Relaxed point defects in BeSnP2 (I-42d)

Each is one defect in a periodic cell, named by the atoms that it adds and removes. Nearby atoms may have rearranged, and its site needn't be the most stable one. Unless it was free, the lattice is the bulk crystal's, which may come from another functional.

One Sn vacancy (Be16P32Sn15), relaxed in r2SCAN:
63
Lattice="-10.8164 0 0 0 -10.8164 0 16.2246 16.2246 10.8748" pbc="T T T"
Be -10.786 -10.782 0.015
Sn -2.698 -8.117 0.012
Be -5.418 -5.403 0.011
Sn -8.068 -2.644 0.016
Be -5.4 0.006 0.006
Sn -8.136 -8.166 0.074
P 1.107 -4.076 1.31
P -1.081 -1.335 1.341
P -6.481 -6.768 1.367
P -1.055 -6.809 1.403
P -4.33 -4.056 1.373
P -6.495 -1.285 1.384
P -4.296 1.342 1.392
P 1.117 1.264 1.453
Be -0.213 -2.906 2.475
Sn -2.699 -5.421 2.718
Sn 2.699 -5.431 2.724
Be -5.403 -2.663 2.681
Be -5.435 2.673 2.736
Sn -2.663 0.003 2.789
Be 0.024 2.612 2.775
Sn 2.493 -0.352 3.001
P 3.979 1.563 4.016
P 4.073 -3.781 4.052
P -1.33 -3.75 4.086
P -4.068 -1.615 4.085
P -4.038 3.747 4.083
P 1.352 3.762 4.082
P -1.267 1.525 4.287
Be -2.668 -2.607 5.428
P -0.037 -0.001 5.432
Sn 5.39 0.053 5.408
Be 2.674 2.625 5.406
Sn 0.006 5.396 5.425
Sn 5.427 5.385 5.441
Be 8.123 2.694 5.486
Be 2.952 7.933 5.62
P 1.403 1.246 6.676
P 9.278 9.671 6.716
P 7.013 1.365 6.823
P 3.75 4.028 6.787
P 9.175 4.092 6.809
P 1.601 6.778 6.797
P 7.056 6.805 6.783
P 3.789 9.488 6.797
Sn 10.788 2.702 8.147
Sn 10.797 8.194 8.125
Be 2.612 10.808 8.106
Sn 5.395 2.719 8.176
Be 2.712 5.403 8.152
Be 8.111 5.448 8.162
Sn 5.424 8.123 8.171
Be 8.119 10.852 8.165
P 12.163 4.338 9.494
P 6.762 4.353 9.519
P 4.061 6.485 9.511
P 9.478 6.53 9.501
P 6.793 9.722 9.527
P 12.167 9.748 9.536
P 4.009 11.883 9.483
P 9.453 11.909 9.537
Be 5.394 10.773 10.85
Sn 13.492 13.52 10.858

Ni in place of one Sn atom (Be12NiP24Sn11, charge -2, atomic moments summing to 1.5 μB), loosely relaxed in r2SCAN:
48
Lattice="2.7041 -8.1123 -5.4374 2.7041 8.1123 -5.4374 8.1123 -2.7041 5.4374" pbc="T T T"
Be 5.442 -2.665 -8.092
Sn 8.039 -0.054 -8.061
Be 5.393 2.654 -8.098
P 4.052 -3.793 -6.791
P 6.599 -1.485 -6.617
P 4.225 1.493 -6.627
Be 8.059 -2.68 -5.459
Be 2.763 2.675 -5.457
Sn 5.417 -5.424 -5.442
Be 2.696 -2.711 -5.419
Sn 10.801 -0.011 -5.415
Be 8.116 2.695 -5.441
Sn 5.416 5.395 -5.426
Ni 5.408 -0.002 -5.305
P 3.838 -1.282 -4.244
P 6.978 1.281 -4.247
P 3.795 -6.773 -4.063
P 7.018 -4.05 -4.077
P 12.444 -4.051 -4.053
P 9.207 -1.393 -4.057
P 3.785 4.062 -4.051
Sn 5.342 -2.645 -2.802
Be 2.733 -0.04 -2.796
Be 8.088 0.025 -2.799
Sn 5.461 2.642 -2.809
Be 8.108 -5.413 -2.737
Be 8.1 5.403 -2.73
Sn 10.891 -2.651 -2.623
P 9.456 -9.744 -1.353
P 6.77 -6.496 -1.368
P 4.072 -4.311 -1.37
P 9.462 -4.338 -1.371
P 1.373 -1.087 -1.371
P 6.754 -1.073 -1.397
P 4.053 1.071 -1.395
P 9.463 1.069 -1.368
P 6.731 4.319 -1.379
Sn 8.107 -2.7 -0.03
Be 0.013 -0.009 0.001
Be 5.397 -0.009 -0.029
Sn 8.12 2.724 -0.005
P 9.731 -1.347 1.344
P 6.489 1.346 1.341
P 9.736 -6.785 1.383
P 6.494 -4.052 1.352
P 4.305 -1.33 1.379
Sn 8.112 -5.413 2.715
Sn 8.11 -0.005 2.717

Ni in place of one Sn atom (Be12NiP24Sn11, atomic moments summing to 1.4 μB), loosely relaxed in r2SCAN:
48
Lattice="2.7041 -8.1123 -5.4374 2.7041 8.1123 -5.4374 8.1123 -2.7041 5.4374" pbc="T T T"
Be 5.39 -2.651 -8.069
Sn 8.068 -0.002 -8.083
Be 5.414 2.68 -8.122
P 4.05 -3.803 -6.781
P 6.653 -1.481 -6.572
P 4.182 1.536 -6.634
Be 8.095 2.673 -5.481
Sn 5.421 -5.426 -5.43
Be 2.706 -2.702 -5.442
Be 8.098 -2.701 -5.399
Ni 5.397 0.026 -5.435
Sn 10.833 -0.004 -5.422
Be 2.704 2.71 -5.414
P 3.944 -1.252 -4.289
P 6.932 1.23 -4.27
P 3.788 -6.771 -4.064
P 7.035 -4.068 -4.068
P 12.45 -4.044 -4.059
P 9.233 -1.38 -4.054
P 3.78 4.09 -4.038
Sn 5.393 -2.665 -2.78
Be 2.739 0.01 -2.794
Be 8.081 -0.02 -2.78
Sn 5.408 2.639 -2.789
Be 8.121 -5.424 -2.734
Sn 10.811 2.7 -2.726
Be 8.094 5.395 -2.727
Sn 10.871 -2.686 -2.633
P 9.459 -9.754 -1.353
P 6.788 -6.49 -1.354
P 4.064 -4.305 -1.377
P 9.459 -4.341 -1.356
P 1.39 -1.087 -1.401
P 6.753 -1.084 -1.375
P 4.049 1.059 -1.382
P 9.443 1.065 -1.388
P 6.726 4.309 -1.393
Sn 2.708 -2.703 0.003
Sn 8.085 -2.724 -0.014
Be 0.025 -0.006 -0.014
Be 5.396 -0.014 -0.01
Sn 8.116 2.712 0.013
P 9.715 -1.351 1.341
P 6.486 1.344 1.347
P 9.752 -6.763 1.389
P 6.46 -4.083 1.359
P 4.299 -1.344 1.393
Sn 8.096 -0.013 2.719

Ni in place of one Sn atom (Be12NiP24Sn11, charge +2), relaxed in r2SCAN:
48
Lattice="2.7041 -8.1123 -5.4374 2.7041 8.1123 -5.4374 8.1123 -2.7041 5.4374" pbc="T T T"
Be 5.384 -2.648 -8.104
Sn 8.097 0.027 -8.113
P 4.075 -3.79 -6.803
P 6.651 -1.453 -6.589
P 4.2 1.509 -6.562
Ni 5.432 0.019 -5.451
Sn 5.428 -5.411 -5.449
Be 8.128 -2.697 -5.383
Be 2.694 2.725 -5.377
P 3.963 -1.194 -4.321
P 6.891 1.234 -4.295
P 3.802 -6.764 -4.081
P 7.04 -4.056 -4.09
P 12.47 -4.031 -4.089
P 9.256 -1.356 -4.071
P 3.787 4.104 -4.056
Be 8.13 -5.413 -2.757
Sn 5.424 -2.649 -2.79
Be 2.743 0.044 -2.792
Be 8.101 -0.045 -2.753
Sn 5.394 2.67 -2.768
Be 2.762 -5.426 -2.711
Sn 10.881 -2.701 -2.649
P 9.469 -9.742 -1.365
P 6.803 -6.47 -1.35
P 4.062 -4.289 -1.385
P 9.464 -4.334 -1.362
P 1.404 -1.073 -1.421
P 6.758 -1.075 -1.379
P 4.053 1.067 -1.393
P 9.461 1.062 -1.4
P 6.742 4.328 -1.41
Be 5.395 -5.421 -0.088
Be 10.832 -5.41 -0.056
Sn 8.154 -8.095 -0.004
Sn 2.716 -2.678 -0.008
Sn 8.078 -2.731 -0.019
Be 0.038 0.016 -0.038
Be 5.402 0.003 -0.011
Sn 8.12 2.718 0.012
P 9.708 -1.35 1.332
P 6.497 1.355 1.336
P 9.784 -6.754 1.397
P 6.448 -4.092 1.365
P 4.31 -1.332 1.381
Sn 8.121 -5.406 2.707
Be 5.39 -2.697 2.702
Sn 8.099 0.003 2.715

Ni in place of one Sn atom (Be12NiP24Sn11, charge -4, atomic moments summing to 1.2 μB), loosely relaxed in r2SCAN:
48
Lattice="2.7041 -8.1123 -5.4374 2.7041 8.1123 -5.4374 8.1123 -2.7041 5.4374" pbc="T T T"
Be 5.463 -2.665 -8.072
Be 5.377 2.678 -8.098
Sn 8.026 -0.077 -8.032
P 4.063 -3.774 -6.775
P 6.616 -1.529 -6.565
P 4.199 1.574 -6.639
Be 8.081 -2.697 -5.478
Ni 5.369 0.01 -5.454
Be 2.739 2.704 -5.483
Sn 5.425 -5.43 -5.424
Be 2.725 -2.671 -5.405
Sn 10.807 -0.005 -5.413
Be 8.081 2.648 -5.419
Sn 5.42 5.391 -5.426
P 3.888 -1.224 -4.261
P 6.933 1.197 -4.277
P 7.045 -4.05 -4.064
P 9.19 -1.395 -4.069
P 3.775 -6.776 -4.044
P 12.465 -4.04 -4.032
P 3.77 4.058 -4.044
Sn 5.324 -2.64 -2.812
Be 2.748 -0.046 -2.811
Be 8.07 0.027 -2.82
Sn 5.477 2.611 -2.827
Be 8.109 -5.418 -2.726
Sn 10.814 2.704 -2.715
Be 8.105 5.397 -2.732
Sn 10.893 -2.622 -2.599
P 6.761 -6.482 -1.361
P 9.473 -4.351 -1.362
P 4.076 -4.341 -1.355
P 1.378 -1.061 -1.371
P 6.753 -1.062 -1.401
P 4.055 1.052 -1.389
P 9.433 1.065 -1.372
P 6.74 4.319 -1.383
P 9.461 -9.767 -1.347
Sn 8.098 -2.704 -0.029
Be 0.019 -0.008 0.01
Be 5.402 -0.015 -0.032
Sn 8.118 2.728 0.014
P 6.465 -4.069 1.35
P 9.75 -1.346 1.339
P 9.764 -6.754 1.373
P 4.328 -1.33 1.376
P 6.469 1.337 1.353
Sn 8.123 -0.006 2.728

Ni in place of one Sn atom (Be12NiP24Sn11, charge -3, atomic moments summing to 0.9 μB), loosely relaxed in r2SCAN:
48
Lattice="2.7041 -8.1123 -5.4374 2.7041 8.1123 -5.4374 8.1123 -2.7041 5.4374" pbc="T T T"
Be 5.462 -2.688 -8.128
Sn 8.027 -0.091 -8.075
Be 5.375 2.637 -8.103
P 4.068 -3.784 -6.797
P 6.573 -1.51 -6.668
P 4.242 1.463 -6.626
Be 8.04 -2.665 -5.477
Be 2.785 2.65 -5.469
Sn 5.426 -5.424 -5.438
Be 2.735 -2.673 -5.409
Ni 5.447 -0.028 -5.376
Sn 10.803 -0.012 -5.423
Be 8.083 2.646 -5.432
Sn 5.417 5.372 -5.428
Be 2.718 8.092 -5.437
P 3.874 -1.228 -4.23
P 6.936 1.236 -4.229
P 3.794 -6.776 -4.071
P 12.447 -4.062 -4.064
P 7.013 -4.036 -4.065
P 9.191 -1.381 -4.065
P 3.804 4.022 -4.056
Sn 5.316 -2.629 -2.794
Be 2.743 -0.06 -2.783
Be 8.078 0.034 -2.802
Sn 5.491 2.617 -2.789
Be 8.107 -5.413 -2.733
Sn 10.821 2.686 -2.715
Sn 10.898 -2.639 -2.633
P 9.46 -9.751 -1.362
P 6.754 -6.511 -1.381
P 4.063 -4.341 -1.37
P 9.471 -4.337 -1.372
P 1.372 -1.097 -1.363
P 6.768 -1.079 -1.397
P 4.059 1.062 -1.38
P 9.467 1.055 -1.365
P 6.727 4.35 -1.37
Sn 8.107 -2.707 -0.02
Be 5.415 -0.018 -0.034
Sn 8.122 2.733 -0.026
P 6.484 -4.085 1.345
P 6.498 1.347 1.339
P 9.749 -6.774 1.371
P 9.744 -1.358 1.354
P 4.33 -1.349 1.355
Be 5.403 -2.72 2.698
Sn 8.121 -0.003 2.72

Ni in place of one Sn atom (Be12NiP24Sn11, charge -1, atomic moments summing to 2.1 μB), relaxed in r2SCAN:
48
Lattice="2.7041 -8.1123 -5.4374 2.7041 8.1123 -5.4374 8.1123 -2.7041 5.4374" pbc="T T T"
Be 5.425 -2.675 -8.114
Sn 8.06 -0.026 -8.093
Be 5.404 2.672 -8.123
P 4.058 -3.79 -6.79
P 6.643 -1.511 -6.654
P 4.178 1.521 -6.657
Be 8.078 2.656 -5.456
Sn 5.418 -5.412 -5.426
Be 2.736 -2.671 -5.432
Be 8.082 -2.686 -5.437
Ni 5.412 0.004 -5.446
Be 2.732 2.679 -5.435
Sn 5.407 5.399 -5.433
P 3.914 -1.226 -4.218
P 6.912 1.233 -4.213
P 3.789 -6.768 -4.069
P 12.448 -4.052 -4.068
P 7.032 -4.048 -4.067
P 9.221 -1.373 -4.062
P 3.78 4.061 -4.056
Sn 5.381 -2.651 -2.774
Be 2.745 -0.011 -2.777
Be 8.08 -0.005 -2.772
Sn 5.421 2.646 -2.776
Be 8.115 -5.413 -2.728
Sn 10.872 -2.681 -2.65
Sn 10.813 2.699 -2.72
Be 8.096 5.395 -2.727
P 9.457 -9.747 -1.354
P 6.767 -6.494 -1.362
P 4.064 -4.311 -1.376
P 9.464 -4.335 -1.356
P 1.379 -1.084 -1.385
P 6.761 -1.085 -1.364
P 4.046 1.074 -1.364
P 9.458 1.058 -1.375
P 6.729 4.316 -1.38
Sn 8.121 -8.107 0.012
Sn 8.094 -2.72 0
Be 0.018 -0.006 -0.011
Be 5.398 -0.011 -0.009
Sn 8.117 2.713 0.001
P 9.756 -6.755 1.379
P 6.464 -4.086 1.358
P 9.721 -1.352 1.359
P 4.304 -1.345 1.382
P 6.487 1.348 1.351
Sn 8.104 -0.003 2.724

Ni in place of one Sn atom (Be12NiP24Sn11, charge +1, atomic moments summing to 0.7 μB), relaxed in r2SCAN:
48
Lattice="2.7041 -8.1123 -5.4374 2.7041 8.1123 -5.4374 8.1123 -2.7041 5.4374" pbc="T T T"
Be 5.369 -2.656 -8.078
Sn 8.07 0.003 -8.089
Be 5.435 2.664 -8.111
P 4.04 -3.809 -6.792
P 6.617 -1.463 -6.594
P 4.211 1.508 -6.583
Sn 5.406 -5.429 -5.443
Be 8.096 -2.708 -5.376
Ni 5.403 -0.002 -5.392
Be 2.7 2.7 -5.374
P 3.905 -1.252 -4.319
P 6.897 1.26 -4.316
P 3.783 -6.776 -4.068
P 7.019 -4.071 -4.081
P 12.444 -4.048 -4.072
P 9.234 -1.378 -4.056
P 3.769 4.095 -4.04
Sn 5.384 -2.657 -2.796
Be 2.72 0.013 -2.787
Be 8.073 -0.039 -2.768
Sn 5.388 2.651 -2.778
Be 8.112 -5.426 -2.74
Sn 10.807 2.699 -2.72
Be 8.085 5.402 -2.729
Sn 10.874 -2.704 -2.623
P 9.448 -9.757 -1.353
P 4.056 -4.293 -1.381
P 9.448 -4.347 -1.359
P 1.379 -1.085 -1.4
P 6.736 -1.082 -1.387
P 9.445 1.049 -1.392
P 4.038 1.054 -1.392
P 6.72 4.316 -1.403
P 6.782 -6.486 -1.35
Be 5.39 -5.415 -0.061
Sn 8.128 -8.114 0.012
Be 10.798 -5.434 -0.013
Sn 2.699 -2.694 0.001
Sn 8.07 -2.728 -0.021
Be 0.015 -0.001 -0.019
Be 5.384 -0.011 -0.012
Sn 8.106 2.707 0.011
P 9.696 -1.359 1.339
P 6.476 1.343 1.339
P 9.749 -6.783 1.41
P 6.451 -4.086 1.363
P 4.293 -1.342 1.39
Sn 8.079 -0.017 2.72
